Relaxed crystal structures

SrLa2Cu2O7 (I4/mmm), relaxed in r2SCAN:
{"group": "I4/mmm", "cell": {"a": 3.844, "c": 20.329}, "sites": [["Sr", "2b", 0, 0, 0.5], ["La", "4e", 0, 0, 0.321], ["Cu", "4e", 0, 0, 0.095], ["O", "2a", 0, 0, 0], ["O", "8g", 0, 0.5, 0.1006], ["O", "4e", 0, 0, 0.2026]]}

BaLa2Cu2O7 (I4/mmm), relaxed in r2SCAN:
{"group": "I4/mmm", "cell": {"a": 3.9, "c": 20.45}, "sites": [["Ba", "2b", 0, 0, 0.5], ["La", "4e", 0, 0, 0.3198], ["Cu", "4e", 0, 0, 0.0975], ["O", "2a", 0, 0, 0], ["O", "8g", 0, 0.5, 0.1047], ["O", "4e", 0, 0, 0.203]]}

Ba2LaCu2TaO9 (P4/mmm), relaxed in r2SCAN:
{"group": "P4/mmm", "cell": {"a": 3.966, "c": 12.046}, "sites": [["Ba", "2h", 0.5, 0.5, 0.191], ["La", "1d", 0.5, 0.5, 0.5], ["Ta", "1a", 0, 0, 0], ["Cu", "2g", 0, 0, 0.3429], ["O", "1b", 0, 0, 0.5], ["O", "4i", 0, 0.5, 0.3503], ["O", "2g", 0, 0, 0.1633], ["O", "2f", 0, 0.5, 0]]}

BaLaCuTiO6 (P4/mmm), relaxed in r2SCAN:
{"group": "P4/mmm", "cell": {"a": 3.918, "c": 15.923}, "sites": [["Ba", "2h", 0.5, 0.5, 0.263], ["La", "1d", 0.5, 0.5, 0.5], ["La", "1c", 0.5, 0.5, 0], ["Ti", "2g", 0, 0, 0.1273], ["Cu", "2g", 0, 0, 0.3807], ["O", "1b", 0, 0, 0.5], ["O", "4i", 0, 0.5, 0.3857], ["O", "2g", 0, 0, 0.2433], ["O", "4i", 0, 0.5, 0.1146], ["O", "1a", 0, 0, 0]]}

SrLaCuTiO6 (P2/c), relaxed in r2SCAN:
{"group": "P2/c", "cell": {"a": 15.672, "b": 5.49, "c": 5.466, "beta": 90.11}, "sites": [["La", "2e", 0, 0.7464, 0.25], ["La", "2f", 0.5, 0.7484, 0.25], ["Sr", "4g", 0.2673, 0.7493, 0.2509], ["Ti", "4g", 0.1319, 0.2512, 0.2488], ["Cu", "4g", 0.3784, 0.25, 0.2502], ["O", "2f", 0.5, 0.2828, 0.25], ["O", "4g", 0.3743, 0.4956, 0.5046], ["O", "4g", 0.3882, 0.0048, 0.9953], ["O", "4g", 0.2477, 0.2215, 0.2516], ["O", "4g", 0.1292, 0.5373, 0.4587], ["O", "4g", 0.1113, 0.9702, 0.0257], ["O", "2e", 0, 0.2909, 0.25]]}

SrLa2Cu2O7 (I4mm), relaxed in r2SCAN:
{"group": "I4mm", "cell": {"a": 3.844, "c": 20.084}, "sites": [["La", "2a", 0, 0, 0.5], ["La", "2a", 0, 0, 0.6859], ["Sr", "2a", 0, 0, 0.3238], ["Cu", "2a", 0, 0, 0.1005], ["Cu", "2a", 0, 0, 0.9054], ["O", "2a", 0, 0, 0.0042], ["O", "4b", 0, 0.5, 0.1005], ["O", "4b", 0, 0.5, 0.9118], ["O", "2a", 0, 0, 0.2009], ["O", "2a", 0, 0, 0.8019]]}

Ba4La2Cu4Ta2O17 (P4/mmm), relaxed in r2SCAN:
{"group": "P4/mmm", "cell": {"a": 5.625, "c": 12.036}, "sites": [["Ba", "4i", 0, 0.5, 0.1937], ["La", "2e", 0, 0.5, 0.5], ["Ta", "1a", 0, 0, 0], ["Ta", "1c", 0.5, 0.5, 0], ["Cu", "2g", 0, 0, 0.3461], ["Cu", "2h", 0.5, 0.5, 0.35], ["O", "1b", 0, 0, 0.5], ["O", "8r", 0.2624, 0.2624, 0.3618], ["O", "2g", 0, 0, 0.1667], ["O", "2h", 0.5, 0.5, 0.1602], ["O", "4j", 0.2484, 0.2484, 0]]}

Ba4La4Cu4Ti4O23 (P4/mmm), relaxed in r2SCAN:
{"group": "P4/mmm", "cell": {"a": 5.558, "c": 15.883}, "sites": [["Ba", "4i", 0, 0.5, 0.265], ["La", "2e", 0, 0.5, 0.5], ["La", "2f", 0, 0.5, 0], ["Ti", "2g", 0, 0, 0.1279], ["Ti", "2h", 0.5, 0.5, 0.1269], ["Cu", "2g", 0, 0, 0.3829], ["Cu", "2h", 0.5, 0.5, 0.3856], ["O", "1b", 0, 0, 0.5], ["O", "8r", 0.2614, 0.2614, 0.3941], ["O", "2g", 0, 0, 0.247], ["O", "2h", 0.5, 0.5, 0.24], ["O", "8r", 0.2487, 0.2487, 0.1151], ["O", "1a", 0, 0, 0], ["O", "1c", 0.5, 0.5, 0]]}

Ba6La3Cu6Ta3O25 (Cmmm), relaxed in r2SCAN:
{"group": "Cmmm", "cell": {"a": 16.853, "b": 5.624, "c": 12.046}, "sites": [["Ba", "4l", 0, 0.5, 0.1941], ["Ba", "8o", 0.1682, 0, 0.1939], ["La", "2c", 0.5, 0, 0.5], ["La", "4h", 0.1593, 0, 0.5], ["Ta", "2a", 0, 0, 0], ["Ta", "4g", 0.333, 0, 0], ["Cu", "4k", 0, 0, 0.3443], ["Cu", "8o", 0.3307, 0, 0.3538], ["O", "2d", 0, 0, 0.5], ["O", "16r", 0.0878, 0.2645, 0.361], ["O", "8m", 0.25, 0.25, 0.3707], ["O", "4k", 0, 0, 0.1672], ["O", "8o", 0.3318, 0, 0.1613], ["O", "8p", 0.0827, 0.2486, 0], ["O", "4e", 0.25, 0.25, 0]]}

Ba6La3Cu6Ta3O25 (Cmmm), relaxed in r2SCAN+U:
{"group": "Cmmm", "cell": {"a": 16.9, "b": 5.636, "c": 12.023}, "sites": [["Ba", "4l", 0, 0.5, 0.1943], ["Ba", "8o", 0.1681, 0, 0.1941], ["La", "2c", 0.5, 0, 0.5], ["La", "4h", 0.159, 0, 0.5], ["Ta", "2a", 0, 0, 0], ["Ta", "4g", 0.3329, 0, 0], ["Cu", "4k", 0, 0, 0.3437], ["Cu", "8o", 0.3306, 0, 0.3522], ["O", "2d", 0, 0, 0.5], ["O", "16r", 0.0883, 0.2648, 0.3612], ["O", "8m", 0.25, 0.25, 0.3713], ["O", "4k", 0, 0, 0.1675], ["O", "8o", 0.3317, 0, 0.1613], ["O", "8p", 0.0827, 0.2485, 0], ["O", "4e", 0.25, 0.25, 0]]}

Ba6La3Cu6Ta3O25 (Pmmm), relaxed in r2SCAN:
{"group": "Pmmm", "cell": {"a": 11.968, "b": 3.954, "c": 12.059}, "sites": [["Ba", "4x", 0.1717, 0.5, 0.1936], ["Ba", "2t", 0.5, 0.5, 0.1944], ["La", "2l", 0.1544, 0.5, 0.5], ["La", "1h", 0.5, 0.5, 0.5], ["Ta", "1a", 0, 0, 0], ["Ta", "2i", 0.3342, 0, 0], ["Cu", "2q", 0, 0, 0.3404], ["Cu", "4w", 0.3357, 0, 0.3567], ["O", "1c", 0, 0, 0.5], ["O", "2r", 0, 0.5, 0.3473], ["O", "4w", 0.1788, 0, 0.3626], ["O", "4x", 0.3339, 0.5, 0.3709], ["O", "2s", 0.5, 0, 0.3702], ["O", "2q", 0, 0, 0.165], ["O", "4w", 0.3366, 0, 0.1619], ["O", "1e", 0, 0.5, 0], ["O", "2k", 0.3325, 0.5, 0], ["O", "2i", 0.1662, 0, 0], ["O", "1b", 0.5, 0, 0]]}

Ba6La3Cu6Ta3O25 (Pmm2), relaxed in r2SCAN:
{"group": "Pmm2", "cell": {"a": 11.909, "b": 3.949, "c": 12.202}, "sites": [["Ba", "2f", 0.1612, 0.5, 0.193], ["Ba", "2f", 0.1611, 0.5, 0.795], ["Ba", "1d", 0.5, 0.5, 0.1726], ["Ba", "1d", 0.5, 0.5, 0.8069], ["La", "2f", 0.1834, 0.5, 0.4917], ["La", "1d", 0.5, 0.5, 0.5049], ["Ta", "1a", 0, 0, -0.0021], ["Ta", "2e", 0.3305, 0, -0.0024], ["Cu", "1a", 0, 0, 0.3605], ["Cu", "1a", 0, 0, 0.6278], ["Cu", "2e", 0.3409, 0, 0.3279], ["Cu", "2e", 0.335, 0, 0.6452], ["O", "2e", 0.3597, 0, 0.4785], ["O", "1b", 0, 0.5, 0.3688], ["O", "1b", 0, 0.5, 0.6179], ["O", "2f", 0.3507, 0.5, 0.3384], ["O", "2f", 0.3339, 0.5, 0.6426], ["O", "2e", 0.1554, 0, 0.3638], ["O", "2e", 0.1651, 0, 0.6262], ["O", "1c", 0.5, 0, 0.6523], ["O", "1a", 0, 0, 0.1577], ["O", "1a", 0, 0, 0.8375], ["O", "2e", 0.3346, 0, 0.1662], ["O", "2e", 0.3292, 0, 0.8412], ["O", "1b", 0, 0.5, -0.0028], ["O", "2f", 0.3342, 0.5, 0.0028], ["O", "2e", 0.1671, 0, 0.0029], ["O", "1c", 0.5, 0, 0.0009]]}
